Relaxed structures: Pnma NiSi(001) on C2/c Y2MoO6(110)

6 cells of NiSi(001) on 2 of Y2MoO6(110), with [010] along [1-12]; the film is strained by +1.2% and −1.9% in the plane and +0.7% along its normal. The learned potential PET-MAD placed the film on the substrate, for up to three pairs of terminations. DFT then relaxed up to 6 Å on each side of the interface, with the rest of the substrate held and the rest of the film rigid, and the same atoms of each slab alone.

The interface (24 Mo, 60 Ni, 144 O, 60 Si and 48 Y atoms), relaxed in r2SCAN+rVV10:
336
Lattice="2.7822 9.4926 0 -10.6698 0 0 0 0 56" pbc="T T F"
O -6.067 0.042 6.766
O -0.732 0.042 6.766
O -5.58 8.563 8.039
O -0.245 8.563 8.039
Mo -7.014 0.222 8.148
Mo -1.679 0.222 8.148
O -7.517 1.96 8.283
O -2.182 1.96 8.283
O -4.858 2.306 8.887
O 0.477 2.306 8.887
Y -6.689 3.81 9.217
Y -1.354 3.81 9.217
O -7.589 5.721 9.478
O -2.254 5.721 9.478
O -3.214 9.162 9.574
O 2.121 9.162 9.574
Y -6.764 7.723 9.805
Y -1.43 7.723 9.805
O -8.583 0.474 10.435
O -3.248 0.474 10.435
Mo -9.449 2.05 10.438
Mo -4.114 2.05 10.438
O -8.092 3.228 10.818
O -2.757 3.228 10.818
O -5.285 3.982 10.833
O 0.05 3.982 10.833
O -5.196 7.279 11.259
O 0.139 7.279 11.259
Y -3.727 5.585 11.375
Y 1.608 5.585 11.375
O -5.329 1.558 11.688
O 0.006 1.558 11.688
O -7.875 7.543 11.752
O -2.541 7.543 11.752
Y -4.002 9.137 11.847
Y 1.333 9.137 11.847
Y -6.271 3.428 12.841
Y -0.936 3.428 12.841
O -7.791 1.56 12.941
O -2.456 1.56 12.941
O -7.716 5.009 13.015
O -2.381 5.009 13.015
O -5.04 5.25 13.323
O 0.295 5.25 13.323
Y -6.437 6.965 13.316
Y -1.102 6.965 13.316
O -5.04 8.705 13.808
O 0.295 8.705 13.808
O -7.62 9.393 13.905
O -2.285 9.393 13.905
Mo -9.002 1.016 14.177
Mo -3.667 1.016 14.177
O -9.817 2.619 14.26
O -4.483 2.619 14.26
Y -8.94 4.89 14.897
Y -3.605 4.89 14.897
O -7.838 6.862 15.115
O -2.503 6.862 15.115
O -7.15 3.265 15.172
O -1.815 3.265 15.172
Y -3.772 8.601 15.615
Y 1.563 8.601 15.615
O -8.361 0.779 15.831
O -3.026 0.779 15.831
O -5.259 6.725 15.797
O 0.076 6.725 15.797
O -5.693 1.174 16.388
O -0.358 1.174 16.388
O -5.108 4.162 16.607
O 0.227 4.162 16.607
Mo -6.335 2.814 16.712
Mo -1 2.814 16.712
Mo -6.658 6.612 16.939
Mo -1.323 6.612 16.939
O -7.885 5.264 17.044
O -2.55 5.264 17.044
O -7.3 8.252 17.263
O -1.965 8.252 17.263
O -4.632 8.647 17.82
O 0.703 8.647 17.82
O -7.734 2.701 17.854
O -2.399 2.701 17.854
Y -9.221 0.825 18.036
Y -3.886 0.825 18.036
O -5.155 2.564 18.536
O 0.18 2.564 18.536
O -5.843 6.161 18.479
O -0.508 6.161 18.479
Y -4.053 4.536 18.754
Y 1.282 4.536 18.754
O -8.51 6.807 19.391
O -3.175 6.807 19.391
Mo -3.991 8.409 19.474
Mo 1.344 8.409 19.474
O -5.373 0.032 19.746
O -0.039 0.032 19.746
O -7.953 0.72 19.843
O -2.618 0.72 19.843
Y -6.554 2.458 20.34
Y -1.219 2.458 20.34
O -7.936 4.183 20.32
O -2.601 4.183 20.32
O -5.269 4.416 20.647
O 0.066 4.416 20.647
O -5.218 7.864 20.712
O 0.117 7.864 20.712
Y -6.72 6.01 20.833
Y -1.385 6.01 20.833
Y -9.055 0.274 21.775
Y -3.72 0.274 21.775
O -7.775 7.912 21.897
O -2.44 7.912 21.897
O -5.171 1.868 21.961
O 0.163 1.868 21.961
O -7.839 2.1 22.289
O -2.504 2.1 22.289
Y -9.221 3.826 22.269
Y -3.886 3.826 22.269
O -7.822 5.563 22.766
O -2.487 5.563 22.766
O -5.067 6.251 22.862
O 0.268 6.251 22.862
Mo -3.667 7.367 23.134
Mo 1.668 7.367 23.134
O -4.483 8.97 23.218
O 0.852 8.97 23.218
Y -6.388 1.748 23.855
Y -1.053 1.748 23.855
O -9.932 0.123 24.129
O -4.597 0.123 24.129
O -5.286 3.72 24.073
O 0.049 3.72 24.073
Y -6.554 5.459 24.573
Y -1.219 5.459 24.573
O -8.041 3.583 24.754
O -2.706 3.583 24.754
O -8.361 7.129 24.788
O -3.026 7.129 24.788
O -5.693 7.525 25.346
O -0.358 7.525 25.346
O -7.89 1.02 25.564
O -2.555 1.02 25.564
Mo -6.335 9.164 25.669
Mo -1 9.164 25.669
Mo -9.44 3.47 25.897
Mo -4.105 3.47 25.897
O -5.333 2.122 26.002
O 0.002 2.122 26.002
O -4.747 5.11 26.22
O 0.588 5.11 26.22
O -7.414 5.505 26.778
O -2.079 5.505 26.778
O -7.734 9.051 26.812
O -2.399 9.051 26.812
Y -3.886 7.175 26.994
Y 1.448 7.175 26.994
O -8.625 3.019 27.437
O -3.29 3.019 27.437
O -5.155 8.915 27.493
O 0.18 8.915 27.493
Y -6.835 1.394 27.711
Y -1.5 1.394 27.711
O -5.958 3.665 28.348
O -0.623 3.665 28.348
Mo -6.773 5.267 28.432
Mo -1.438 5.267 28.432
O -5.374 6.383 28.704
O -0.039 6.383 28.704
O -7.953 7.071 28.8
O -2.618 7.071 28.8
Y -6.585 8.843 29.247
O -5.393 1.017 29.296
O -0.069 1.076 29.288
Y -1.201 8.789 29.307
O -8.056 1.342 29.611
O -2.733 1.259 29.597
O -7.974 4.712 29.706
O -2.638 4.714 29.688
Y -4.177 2.843 29.789
Y -9.536 2.88 29.792
Y -3.659 6.629 30.709
O -5.098 8.261 30.747
O -5.132 4.762 30.775
Y 1.69 6.606 30.769
O 0.09 4.749 30.94
O 0.195 8.164 30.886
Y -6.691 0.677 31.202
Y -1.412 0.687 31.24
O -7.811 8.514 31.267
O -2.45 8.433 31.387
O 0.154 2.312 31.832
O -5.252 2.352 31.804
O -2.39 2.958 31.945
O -7.742 3.259 32.065
Mo -6.261 4.324 32.11
O -7.106 5.926 32.208
Mo -0.984 4.109 32.251
O -2.107 5.579 32.459
Y -6.222 8.122 32.658
O -4.391 6.787 32.92
Y -0.893 7.952 32.853
O -2.879 0.446 32.955
O -8.167 0.602 32.964
O 0.896 6.496 32.971
Y -3.882 2.192 33.505
Y -9.101 2.403 33.523
O -5.202 4.294 33.575
O -0.201 3.948 33.808
Mo -3.678 5.669 34.154
Mo 1.802 6.936 34.506
O -7.225 8.079 34.727
O -2.922 3.86 34.763
O -8.159 5.184 34.901
O -2.205 6.776 34.856
O 0.515 8.028 35.063
O -4.702 5.939 35.522
Si -4.115 0.64 36.282
Si -6.622 8.236 36.307
Si -2.564 3.517 36.379
Si -8.663 2.015 36.544
Si -7.785 5.153 36.533
Si -1.885 6.755 36.513
Ni 0.008 8.053 36.947
Ni -1.935 1.376 37.035
Ni -6.708 3.176 37.131
Ni -0.794 4.712 37.148
Ni -5.722 6.143 37.067
Ni -4.798 9.422 37.053
Ni -9.978 0.515 37.638
Ni -4.127 2.483 37.685
Ni -3.191 5.292 37.748
Ni -8.027 7.155 37.669
Ni -2.349 8.648 37.68
Ni -9.091 3.896 37.822
Si -0.306 2.629 38.05
Si 0.678 6.069 38.143
Si -6.088 1.247 38.165
Si -4.231 7.47 38.187
Si 1.494 9.105 38.289
Si -5.232 4.353 38.352
Si -0.738 8.136 39.143
Si -8.347 0.191 39.16
Si -2.573 1.786 39.178
Si -1.595 4.919 39.242
Si -6.473 6.526 39.203
Si -7.48 3.35 39.261
Ni -4.56 0.718 39.794
Ni -9.455 2.22 39.787
Ni -8.487 5.505 39.814
Ni -2.683 6.997 39.801
Ni -7.546 8.588 39.82
Ni -3.596 3.852 39.855
Ni -0.24 6.27 40.439
Ni -6.985 1.455 40.478
Ni -1.171 3.04 40.467
Ni -6.05 4.636 40.505
Ni -5.101 7.835 40.458
Ni 0.662 9.385 40.473
Si 0.811 4.147 41.039
Si -0.121 0.962 41.092
Si -4.987 2.549 41.094
Si -4.061 5.737 41.085
Si 1.747 7.319 41.106
Si -3.114 8.882 41.08
Si -3.7 0.415 41.99
Si -8.571 1.997 41.99
Si -2.772 3.579 41.99
Si -7.643 5.162 41.99
Si -1.845 6.744 41.99
Si -6.716 8.326 41.99
Ni -1.71 1.497 42.599
Ni -6.582 3.079 42.599
Ni -0.783 4.661 42.599
Ni -5.654 6.244 42.599
Ni 0.144 7.826 42.599
Ni -4.727 9.408 42.599
Ni -9.945 0.707 43.281
Ni -4.147 2.289 43.281
Ni -9.018 3.871 43.281
Ni -3.219 5.453 43.281
Ni -8.091 7.035 43.281
Ni -2.292 8.618 43.281
Si -6.136 1.206 43.889
Si -0.337 2.788 43.889
Si -5.208 4.37 43.889
Si 0.59 5.952 43.889
Si -4.281 7.534 43.889
Si 1.517 9.116 43.889
Si -8.349 0.191 44.783
Si -2.55 1.773 44.783
Si -7.421 3.355 44.783
Si -1.623 4.937 44.783
Si -6.494 6.519 44.783
Si -0.695 8.101 44.783
Ni -4.534 0.691 45.401
Ni -9.405 2.273 45.401
Ni -3.606 3.855 45.401
Ni -8.477 5.438 45.401
Ni -2.679 7.02 45.401
Ni -7.55 8.602 45.401
Ni -6.987 1.487 46.057
Ni -1.189 3.069 46.057
Ni -6.06 4.651 46.057
Ni -0.261 6.233 46.057
Ni -5.133 7.815 46.057
Ni 0.666 9.397 46.057
Si -0.135 0.992 46.64
Si -5.006 2.574 46.64
Si 0.792 4.156 46.64
Si -4.079 5.738 46.64
Si 1.72 7.32 46.64
Si -3.151 8.902 46.64
Si -3.704 0.413 47.628
Si -8.575 1.995 47.628
Si -2.777 3.577 47.628
Si -7.648 5.159 47.628
Si -1.849 6.741 47.628
Si -6.721 8.323 47.628
Ni -1.75 1.506 48.126
Ni -6.621 3.088 48.126
Ni -0.822 4.67 48.126
Ni -5.693 6.252 48.126
Ni 0.105 7.834 48.126
Ni -4.766 9.416 48.126
Ni -10.026 0.732 48.795
Ni -4.228 2.314 48.795
Ni -9.099 3.896 48.795
Ni -3.3 5.478 48.795
Ni -8.171 7.06 48.795
Ni -2.373 8.642 48.795
Si -6.122 1.193 49.253
Si -0.323 2.775 49.253
Si -5.194 4.357 49.253
Si 0.604 5.939 49.253
Si -4.267 7.521 49.253
Si 1.532 9.103 49.253

The slab of C2/c Y2MoO6(110) alone (24 Mo, 144 O and 48 Y atoms), relaxed in r2SCAN+rVV10:
216
Lattice="2.7822 9.4926 0 -10.6698 0 0 0 0 43.2" pbc="T T F"
O -6.067 0.042 7.056
O -0.732 0.042 7.056
O -5.58 8.563 8.329
O -0.245 8.563 8.329
Mo -7.014 0.222 8.438
Mo -1.679 0.222 8.438
O -7.517 1.96 8.573
O -2.182 1.96 8.573
O -4.858 2.306 9.177
O 0.477 2.306 9.177
Y -6.689 3.81 9.507
Y -1.354 3.81 9.507
O -7.589 5.721 9.768
O -2.254 5.721 9.768
O -3.214 9.162 9.864
O 2.121 9.162 9.864
Y -6.764 7.723 10.094
Y -1.43 7.723 10.094
O -8.583 0.474 10.725
O -3.248 0.474 10.725
Mo -9.449 2.05 10.727
Mo -4.114 2.05 10.727
O -8.092 3.228 11.108
O -2.757 3.228 11.108
O -5.285 3.982 11.123
O 0.05 3.982 11.123
O -5.196 7.279 11.549
O 0.139 7.279 11.549
Y -3.727 5.585 11.665
Y 1.608 5.585 11.665
O -5.329 1.558 11.978
O 0.006 1.558 11.978
O -7.875 7.543 12.042
O -2.541 7.543 12.042
Y -4.002 9.137 12.137
Y 1.333 9.137 12.137
Y -6.271 3.428 13.13
Y -0.936 3.428 13.13
O -7.791 1.56 13.23
O -2.456 1.56 13.23
O -7.716 5.009 13.305
O -2.381 5.009 13.305
O -5.04 5.25 13.613
O 0.295 5.25 13.613
Y -6.437 6.965 13.606
Y -1.102 6.965 13.606
O -5.04 8.705 14.098
O 0.295 8.705 14.098
O -7.62 9.393 14.195
O -2.285 9.393 14.195
Mo -9.002 1.016 14.466
Mo -3.667 1.016 14.466
O -9.817 2.619 14.55
O -4.483 2.619 14.55
Y -8.94 4.89 15.187
Y -3.605 4.89 15.187
O -7.838 6.862 15.405
O -2.503 6.862 15.405
O -7.15 3.265 15.462
O -1.815 3.265 15.462
Y -3.772 8.601 15.905
Y 1.563 8.601 15.905
O -8.361 0.779 16.121
O -3.026 0.779 16.121
O -5.259 6.725 16.087
O 0.076 6.725 16.087
O -5.693 1.174 16.678
O -0.358 1.174 16.678
O -5.108 4.162 16.896
O 0.227 4.162 16.896
Mo -6.335 2.814 17.001
Mo -1 2.814 17.001
Mo -6.658 6.612 17.229
Mo -1.323 6.612 17.229
O -7.885 5.264 17.334
O -2.55 5.264 17.334
O -7.3 8.252 17.552
O -1.965 8.252 17.552
O -7.734 2.701 18.144
O -2.399 2.701 18.144
O -4.632 8.647 18.11
O 0.703 8.647 18.11
Y -9.221 0.825 18.326
Y -3.886 0.825 18.326
O -5.155 2.564 18.826
O 0.18 2.564 18.826
O -5.843 6.161 18.769
O -0.508 6.161 18.769
Y -4.053 4.536 19.044
Y 1.282 4.536 19.044
O -8.51 6.807 19.681
O -3.175 6.807 19.681
Mo -3.991 8.409 19.764
Mo 1.344 8.409 19.764
O -5.373 0.032 20.036
O -0.039 0.032 20.036
O -7.953 0.72 20.133
O -2.618 0.72 20.133
Y -6.554 2.458 20.63
Y -1.219 2.458 20.63
O -7.936 4.183 20.609
O -2.601 4.183 20.609
O -5.269 4.416 20.937
O 0.066 4.416 20.937
O -5.218 7.864 21.002
O 0.117 7.864 21.002
Y -6.72 6.01 21.123
Y -1.385 6.01 21.123
Y -9.055 0.274 22.065
Y -3.72 0.274 22.065
O -7.775 7.912 22.186
O -2.44 7.912 22.186
O -5.171 1.868 22.251
O 0.163 1.868 22.251
O -7.839 2.1 22.579
O -2.504 2.1 22.579
Y -9.221 3.826 22.558
Y -3.886 3.826 22.558
O -7.822 5.563 23.056
O -2.487 5.563 23.056
O -5.067 6.251 23.152
O 0.268 6.251 23.152
Mo -3.667 7.367 23.424
Mo 1.668 7.367 23.424
O -4.483 8.97 23.508
O 0.852 8.97 23.508
Y -6.388 1.748 24.145
Y -1.053 1.748 24.145
O -9.932 0.123 24.419
O -4.597 0.123 24.419
O -5.286 3.72 24.363
O 0.049 3.72 24.363
Y -6.554 5.459 24.862
Y -1.219 5.459 24.862
O -8.041 3.583 25.044
O -2.706 3.583 25.044
O -8.361 7.129 25.078
O -3.026 7.129 25.078
O -5.693 7.525 25.636
O -0.358 7.525 25.636
O -7.89 1.02 25.854
O -2.555 1.02 25.854
Mo -6.335 9.164 25.959
Mo -1 9.164 25.959
Mo -9.44 3.47 26.187
Mo -4.105 3.47 26.187
O -5.333 2.122 26.292
O 0.002 2.122 26.292
O -4.747 5.11 26.51
O 0.588 5.11 26.51
O -7.414 5.505 27.068
O -2.079 5.505 27.068
O -7.734 9.051 27.102
O -2.399 9.051 27.102
Y -3.886 7.175 27.283
Y 1.448 7.175 27.283
O -8.625 3.019 27.727
O -3.29 3.019 27.727
O -5.155 8.915 27.783
O 0.18 8.915 27.783
Y -6.835 1.394 28.001
Y -1.5 1.394 28.001
O -5.958 3.665 28.638
O -0.623 3.665 28.638
Mo -6.773 5.267 28.722
Mo -1.438 5.267 28.722
O -5.374 6.383 28.994
O -0.039 6.383 28.994
O -7.953 7.071 29.09
O -2.618 7.071 29.09
O -5.406 1.039 29.579
O -0.071 1.039 29.579
Y -6.56 8.816 29.586
Y -1.225 8.816 29.586
O -8.066 1.272 29.877
O -2.732 1.272 29.877
O -7.985 4.724 29.956
O -2.651 4.724 29.956
Y -9.508 2.854 30.068
Y -4.173 2.854 30.068
Y -3.656 6.635 31.052
Y 1.679 6.635 31.052
O -5.117 8.233 31.141
O 0.218 8.233 31.141
O -5.106 4.724 31.213
O 0.229 4.724 31.213
Y -6.719 0.702 31.52
Y -1.384 0.702 31.52
O -7.799 8.498 31.636
O -2.464 8.498 31.636
O -5.17 2.309 32.072
O 0.164 2.309 32.072
O -7.699 3.048 32.078
O -2.364 3.048 32.078
Mo -6.335 4.229 32.452
Mo -1.001 4.229 32.452
O -7.202 5.807 32.453
O -1.867 5.807 32.453
Y -6.223 8.056 33.078
Y -0.888 8.056 33.078
O -4.441 6.621 33.322
O 0.894 6.621 33.322
O -8.183 0.562 33.397
O -2.848 0.562 33.397
Y -9.099 2.466 33.691
Y -3.764 2.465 33.691
O -5.599 3.984 34.007
O -0.264 3.985 34.007
O -8.264 4.321 34.604
O -2.929 4.321 34.603
Mo -8.746 6.065 34.737
Mo -3.412 6.065 34.737
O -7.393 7.213 34.844
O -2.059 7.213 34.844
O -4.338 6.261 36.133
O 0.999 6.262 36.134

The strained slab of Pnma NiSi(001) alone (60 Ni and 60 Si atoms), relaxed in r2SCAN+rVV10:
120
Lattice="2.7822 9.4926 0 -10.6698 0 0 0 0 25.92" pbc="T T F"
Si -2.263 3.324 6.5
Si -6.207 8.07 6.499
Si -3.976 0.556 6.731
Si -7.919 5.302 6.732
Ni -1.849 1.22 7.148
Ni -5.793 5.966 7.148
Ni -7.448 0.011 7.221
Si -8.575 1.968 7.196
Ni -6.745 3.352 7.206
Ni -0.722 4.757 7.221
Si -1.849 6.714 7.196
Ni -0.019 8.099 7.206
Ni -9.961 0.326 7.684
Ni -3.235 5.073 7.684
Ni -4.004 2.545 7.761
Ni -7.947 7.291 7.761
Ni -9.134 3.942 7.962
Ni -2.408 8.689 7.961
Si -0.293 2.585 8.115
Si -4.237 7.331 8.115
Si -5.992 1.41 8.258
Si 0.734 6.156 8.258
Si -5.216 4.306 8.491
Si 1.51 9.053 8.491
Si -8.301 0.124 9.279
Si -2.508 1.781 9.285
Si -1.575 4.87 9.279
Si -6.452 6.527 9.284
Si -7.47 3.39 9.4
Si -0.744 8.136 9.399
Ni -9.397 2.161 9.835
Ni -2.671 6.907 9.835
Ni -4.518 0.756 9.903
Ni -8.462 5.502 9.903
Ni -3.541 3.842 9.951
Ni -7.485 8.588 9.951
Ni -6.948 1.451 10.562
Ni -1.112 3.038 10.558
Ni -6.006 4.646 10.622
Ni -0.222 6.198 10.562
Ni -5.056 7.784 10.558
Ni 0.72 9.393 10.622
Si 0.862 4.11 11.143
Si -3.082 8.857 11.143
Si -0.071 0.968 11.207
Si -4.956 2.558 11.205
Si -4.015 5.714 11.207
Si 1.77 7.304 11.205
Si -3.656 0.4 12.093
Si -8.527 1.982 12.093
Si -2.729 3.564 12.093
Si -7.6 5.146 12.093
Si -1.802 6.728 12.093
Si -6.673 8.31 12.093
Ni -1.667 1.482 12.701
Ni -6.538 3.064 12.701
Ni -0.74 4.646 12.701
Ni -5.611 6.228 12.701
Ni 0.187 7.81 12.701
Ni -4.684 9.392 12.701
Ni -9.902 0.691 13.383
Ni -4.104 2.273 13.383
Ni -8.975 3.856 13.383
Ni -3.176 5.438 13.383
Ni -8.047 7.02 13.383
Ni -2.249 8.602 13.383
Si -6.093 1.19 13.991
Si -0.294 2.772 13.991
Si -5.165 4.354 13.991
Si 0.633 5.936 13.991
Si -4.238 7.519 13.991
Si 1.561 9.101 13.991
Si -8.305 0.175 14.886
Si -2.507 1.757 14.886
Si -7.378 3.34 14.886
Si -1.579 4.922 14.886
Si -6.451 6.504 14.886
Si -0.652 8.086 14.886
Ni -4.49 0.675 15.503
Ni -9.362 2.258 15.503
Ni -3.563 3.84 15.503
Ni -8.434 5.422 15.503
Ni -2.636 7.004 15.503
Ni -7.507 8.586 15.503
Ni -6.944 1.471 16.159
Ni -1.145 3.053 16.159
Ni -6.017 4.635 16.159
Ni -0.218 6.218 16.159
Ni -5.089 7.8 16.159
Ni 0.709 9.382 16.159
Si -0.092 0.976 16.743
Si -4.963 2.558 16.743
Si 0.836 4.14 16.743
Si -4.036 5.722 16.743
Si 1.763 7.304 16.743
Si -3.108 8.887 16.743
Si -3.661 0.397 17.73
Si -8.532 1.979 17.73
Si -2.733 3.561 17.73
Si -7.605 5.143 17.73
Si -1.806 6.725 17.73
Si -6.677 8.307 17.73
Ni -1.706 1.49 18.229
Ni -6.578 3.072 18.229
Ni -0.779 4.654 18.229
Ni -5.65 6.236 18.229
Ni 0.148 7.818 18.229
Ni -4.723 9.4 18.229
Ni -9.983 0.716 18.898
Ni -4.184 2.298 18.898
Ni -9.056 3.88 18.898
Ni -3.257 5.463 18.898
Ni -8.128 7.045 18.898
Ni -2.33 8.627 18.898
Si -6.079 1.177 19.356
Si -0.28 2.759 19.356
Si -5.151 4.341 19.356
Si 0.647 5.923 19.356
Si -4.224 7.505 19.356
Si 1.575 9.087 19.356

The slab of C2/c Y2MoO6(110) alone (24 Mo, 144 O and 48 Y atoms), relaxed in r2SCAN+rVV10:
216
Lattice="2.7822 9.4926 0 -10.6698 0 0 0 0 43.2" pbc="T T F"
O -4.233 6.336 6.57
O 1.102 6.336 6.57
O -7.689 4.638 7.702
O -2.354 4.638 7.702
Mo -8.709 6.09 8
Mo -3.374 6.09 8
O -7.83 7.618 8.311
O -2.495 7.618 8.311
O -4.77 2.145 9.154
O 0.565 2.145 9.154
O -4.786 5.852 9.238
O 0.549 5.852 9.238
Y -6.284 4.056 9.38
Y -0.949 4.056 9.38
Y -6.441 7.567 10.124
Y -1.106 7.567 10.124
O -7.418 5.647 10.154
O -2.083 5.647 10.154
O -8.43 0.332 10.554
O -3.095 0.332 10.554
Mo -9.295 1.951 10.686
Mo -3.96 1.951 10.686
O -7.794 2.977 10.812
O -2.459 2.977 10.812
O -4.996 3.776 11.215
O 0.339 3.776 11.215
Y -3.711 5.587 11.637
Y 1.623 5.587 11.637
O -5.056 7.307 11.744
O 0.279 7.307 11.744
O -5.171 1.38 11.948
O 0.164 1.38 11.948
O -7.74 7.685 11.906
O -2.405 7.685 11.906
Y -3.948 9.163 12.252
Y 1.387 9.163 12.252
Y -6.224 3.4 13.067
Y -0.889 3.4 13.067
O -7.796 1.577 13.213
O -2.461 1.577 13.213
O -7.7 4.988 13.273
O -2.365 4.988 13.273
O -5.051 5.224 13.629
O 0.284 5.224 13.629
Y -6.427 6.944 13.597
Y -1.092 6.944 13.597
O -5.04 8.705 14.102
O 0.295 8.705 14.102
O -7.62 9.393 14.199
O -2.285 9.393 14.199
Mo -9.002 1.016 14.471
Mo -3.667 1.016 14.471
O -9.817 2.619 14.554
O -4.483 2.619 14.554
Y -8.94 4.89 15.191
Y -3.605 4.89 15.191
O -7.838 6.862 15.409
O -2.503 6.862 15.409
O -7.15 3.265 15.466
O -1.815 3.265 15.466
Y -3.772 8.601 15.909
Y 1.563 8.601 15.909
O -8.361 0.779 16.125
O -3.026 0.779 16.125
O -5.259 6.725 16.091
O 0.076 6.725 16.091
O -5.693 1.174 16.683
O -0.358 1.174 16.683
O -5.108 4.162 16.901
O 0.227 4.162 16.901
Mo -6.335 2.814 17.006
Mo -1 2.814 17.006
Mo -6.658 6.612 17.233
Mo -1.323 6.612 17.233
O -7.885 5.264 17.338
O -2.55 5.264 17.338
O -7.3 8.252 17.557
O -1.965 8.252 17.557
O -7.734 2.701 18.148
O -2.399 2.701 18.148
O -4.632 8.647 18.114
O 0.703 8.647 18.114
Y -9.221 0.825 18.33
Y -3.886 0.825 18.33
O -5.155 2.564 18.83
O 0.18 2.564 18.83
O -5.843 6.161 18.773
O -0.508 6.161 18.773
Y -4.053 4.536 19.048
Y 1.282 4.536 19.048
O -8.51 6.807 19.685
O -3.175 6.807 19.685
Mo -3.991 8.409 19.768
Mo 1.344 8.409 19.768
O -5.373 0.032 20.04
O -0.039 0.032 20.04
O -7.953 0.72 20.137
O -2.618 0.72 20.137
Y -6.554 2.458 20.634
Y -1.219 2.458 20.634
O -7.936 4.183 20.614
O -2.601 4.183 20.614
O -5.269 4.416 20.942
O 0.066 4.416 20.942
O -5.218 7.864 21.006
O 0.117 7.864 21.006
Y -6.72 6.01 21.127
Y -1.385 6.01 21.127
Y -9.055 0.274 22.07
Y -3.72 0.274 22.07
O -7.775 7.912 22.191
O -2.44 7.912 22.191
O -5.171 1.868 22.255
O 0.163 1.868 22.255
O -7.839 2.1 22.583
O -2.504 2.1 22.583
Y -9.221 3.826 22.563
Y -3.886 3.826 22.563
O -7.822 5.563 23.06
O -2.487 5.563 23.06
O -5.067 6.251 23.157
O 0.268 6.251 23.157
Mo -3.667 7.367 23.428
Mo 1.668 7.367 23.428
O -4.483 8.97 23.512
O 0.852 8.97 23.512
Y -6.388 1.748 24.149
Y -1.053 1.748 24.149
O -9.932 0.123 24.423
O -4.597 0.123 24.423
O -5.286 3.72 24.367
O 0.049 3.72 24.367
Y -6.554 5.459 24.867
Y -1.219 5.459 24.867
O -8.041 3.583 25.048
O -2.706 3.583 25.048
O -8.361 7.129 25.082
O -3.026 7.129 25.082
O -5.693 7.525 25.64
O -0.358 7.525 25.64
O -7.89 1.02 25.858
O -2.555 1.02 25.858
Mo -6.335 9.164 25.963
Mo -1 9.164 25.963
Mo -9.44 3.47 26.191
Mo -4.105 3.47 26.191
O -5.333 2.122 26.296
O 0.002 2.122 26.296
O -4.747 5.11 26.514
O 0.588 5.11 26.514
O -7.414 5.505 27.072
O -2.079 5.505 27.072
O -7.734 9.051 27.106
O -2.399 9.051 27.106
Y -3.886 7.175 27.288
Y 1.448 7.175 27.288
O -8.625 3.019 27.731
O -3.29 3.019 27.731
O -5.155 8.915 27.787
O 0.18 8.915 27.787
Y -6.835 1.394 28.005
Y -1.5 1.394 28.005
O -5.958 3.665 28.642
O -0.623 3.665 28.642
Mo -6.773 5.267 28.726
Mo -1.438 5.267 28.726
O -5.374 6.383 28.998
O -0.039 6.383 28.998
O -7.953 7.071 29.094
O -2.618 7.071 29.094
O -5.392 1.058 29.567
O -0.057 1.058 29.567
Y -6.566 8.831 29.609
Y -1.231 8.831 29.609
O -8.079 1.299 29.916
O -2.744 1.299 29.916
O -7.982 4.71 29.98
O -2.647 4.71 29.98
Y -9.556 2.886 30.143
Y -4.221 2.886 30.143
Y -3.704 6.608 30.953
Y 1.631 6.608 30.953
O -5.255 4.892 31.244
O 0.08 4.892 31.244
O -5.249 8.088 31.295
O 0.086 8.088 31.295
O -7.934 8.47 31.446
O -2.599 8.47 31.446
Y -6.734 0.692 31.559
Y -1.399 0.691 31.559
O -5.463 2.505 31.977
O -0.128 2.505 31.977
O -7.996 3.308 32.379
O -2.661 3.308 32.379
Mo -6.481 4.319 32.497
Mo -1.146 4.319 32.497
O -7.335 5.948 32.619
O -2 5.949 32.619
O -8.37 0.644 33.029
O -3.035 0.644 33.029
Y -6.554 8.209 33.072
Y -1.219 8.209 33.072
Y -9.5 2.23 33.824
Y -4.165 2.23 33.824
O -5.658 0.441 33.952
O -0.323 0.441 33.952
O -5.685 4.127 34.034
O -0.35 4.127 34.034
O -5.158 8.156 34.86
O 0.176 8.156 34.861
Mo -7.076 0.2 35.179
Mo -1.742 0.2 35.179
O -8.097 1.648 35.478
O -2.762 1.649 35.478
O -3.45 9.447 36.617
O 1.885 9.447 36.616
